Relaxed surfaces of Ba4LaO5 (I4)

Miller indices refer to the conventional cell with roughly a = 8.7 Å, c = 5.5 Å. A slab's termination, or an adsorbate's site, needn't be the most stable one. Unless it was free, the lattice is the bulk crystal's, which may come from another functional.

A (130) slab (16 Ba, 4 La and 20 O atoms), relaxed in r2SCAN:
40
Lattice="5.4579 0 0 2.7289 13.633 0 0 0 24.4889" pbc="T T F"
Ba 2.75 8.197 7.732
Ba 2.726 2.858 7.978
Ba 5.455 5.506 8.003
Ba 2.73 13.568 8.016
O 2.734 5.542 8.29
O 5.406 8.398 8.345
La 5.571 10.843 8.285
O 5.444 13.218 8.327
O 5.431 2.767 8.391
O 2.45 10.811 8.372
O 2.616 2.741 10.633
O 5.456 10.855 10.591
O 5.465 0.237 10.693
La 5.508 2.748 10.725
O 5.466 5.262 10.654
Ba 2.732 0.034 10.831
Ba 2.732 5.481 10.853
Ba 5.459 8.114 10.921
Ba 2.736 10.852 10.97
O 2.725 8.19 11.339
O 5.454 2.717 13.15
Ba 5.465 0.055 13.519
Ba 2.73 2.792 13.568
Ba 5.461 5.425 13.636
Ba 5.461 10.872 13.658
O 2.737 5.645 13.835
La 2.779 8.158 13.763
O 2.736 10.669 13.796
O 2.727 0.052 13.898
O 5.345 8.165 13.856
O 5.179 0.096 16.117
O 2.677 2.509 16.143
O 2.702 8.139 16.098
La 2.842 0.064 16.204
O 5.463 5.365 16.199
O 5.444 11.321 16.162
Ba 2.726 5.401 16.486
Ba 5.455 8.048 16.511
Ba 2.73 10.971 16.473
Ba 5.479 2.709 16.757

A (001) slab (16 Ba, 4 La and 20 O atoms), relaxed in r2SCAN with the first 20 atoms held:
40
Lattice="8.6223 0 0 0 8.6223 0 0 0 24.216" pbc="T T F"
O 4.311 4.311 10.629
O 2.341 0.794 10.798
Ba 5.178 1.721 10.796
O 7.829 2.341 10.798
Ba 1.721 3.445 10.796
Ba 6.901 5.178 10.796
O 0.794 6.281 10.798
Ba 3.445 6.901 10.796
O 6.281 7.829 10.798
La 0 0 10.858
O 0 0 13.358
Ba 2.59 0.866 13.525
O 5.105 1.97 13.527
Ba 7.756 2.59 13.525
O 1.97 3.517 13.527
O 6.652 5.105 13.527
Ba 0.866 6.032 13.525
O 3.517 6.652 13.527
Ba 6.032 7.756 13.525
La 4.311 4.311 13.587
Ba 2.551 0.941 8.001
Ba 7.681 2.551 8.001
Ba 0.941 6.072 8.001
Ba 6.072 7.681 8.001
O 5.087 1.993 8.229
O 1.993 3.536 8.229
La 4.311 4.311 8.199
O 6.629 5.087 8.229
O 3.536 6.629 8.229
O 0 0 8.438
O 4.311 4.311 15.893
O 2.281 0.76 16.101
O 7.862 2.281 16.101
O 0.76 6.341 16.101
O 6.341 7.862 16.101
La 0 0 16.173
Ba 5.276 1.738 16.351
Ba 1.738 3.346 16.351
Ba 6.885 5.276 16.351
Ba 3.346 6.885 16.351

A (101) slab (12 Ba, 3 La and 15 O atoms), relaxed in r2SCAN with the first 10 atoms held:
30
Lattice="6.6797 0 0 1.1149 6.586 0 0 0 29.0307" pbc="T T F"
Ba 3.348 5.081 12.512
O 5.682 3.762 13.104
Ba 1.114 2.076 13.434
O 3.542 0.414 13.932
La 6.656 5.624 14.407
O 2.024 4.289 14.781
Ba 4.454 2.629 15.274
O 6.564 0.942 15.608
Ba 3.336 6.21 16.196
O 5.635 4.761 16.519
Ba 5.603 0.9 7.267
Ba 3.237 4.333 8.525
O 1.315 5.896 8.673
O 5.876 2.228 9.379
La 1.204 0.996 9.952
O 4.184 6.039 10.279
Ba 6.616 4.571 10.448
O 2.208 2.996 10.897
Ba 4.475 1.516 11.46
O 0.065 0.102 11.961
Ba 1.004 3.179 17.328
O 3.348 1.787 17.529
Ba 5.54 0.104 18.239
O 2.332 5.287 18.444
La 4.105 3.6 19.069
O 6.204 2.414 19.304
O 5.348 5.384 20.024
Ba 2.299 0.402 20.284
O 2.631 2.827 20.569
Ba 7.122 3.814 21.159

A (100) slab (12 Ba, 3 La and 15 O atoms), relaxed in r2SCAN with the first 10 atoms held:
30
Lattice="5.4579 0 0 0 8.6223 0 0 0 27.879" pbc="T T F"
Ba 2.724 1.721 12.211
O 5.456 1.97 12.284
La 0.058 4.311 13.078
O 2.558 4.311 13.078
O 5.456 6.652 13.871
Ba 2.724 6.901 13.944
Ba 5.453 0.866 14.798
O 2.727 0.794 15.048
O 5.456 3.517 15.419
Ba 2.724 3.445 15.668
Ba 0.112 6.711 7.147
O 2.354 6.697 8.076
La 2.824 0.145 8.837
O 5.169 0.006 8.854
Ba 0.002 2.648 9.511
O 2.639 2.354 9.757
Ba 2.702 5.153 10.157
O 5.417 5.043 10.815
O 2.756 7.871 11.012
Ba 0.021 7.659 11.284
Ba 5.456 6.064 16.524
O 2.735 6.248 16.56
La 2.766 0.005 17.508
O 5.311 0.035 17.625
O 2.671 2.387 18.017
Ba 5.457 2.591 18.454
O 5.429 5.221 18.988
Ba 2.717 5.042 19.194
O 2.621 7.511 19.497
Ba 0.002 7.528 20.074
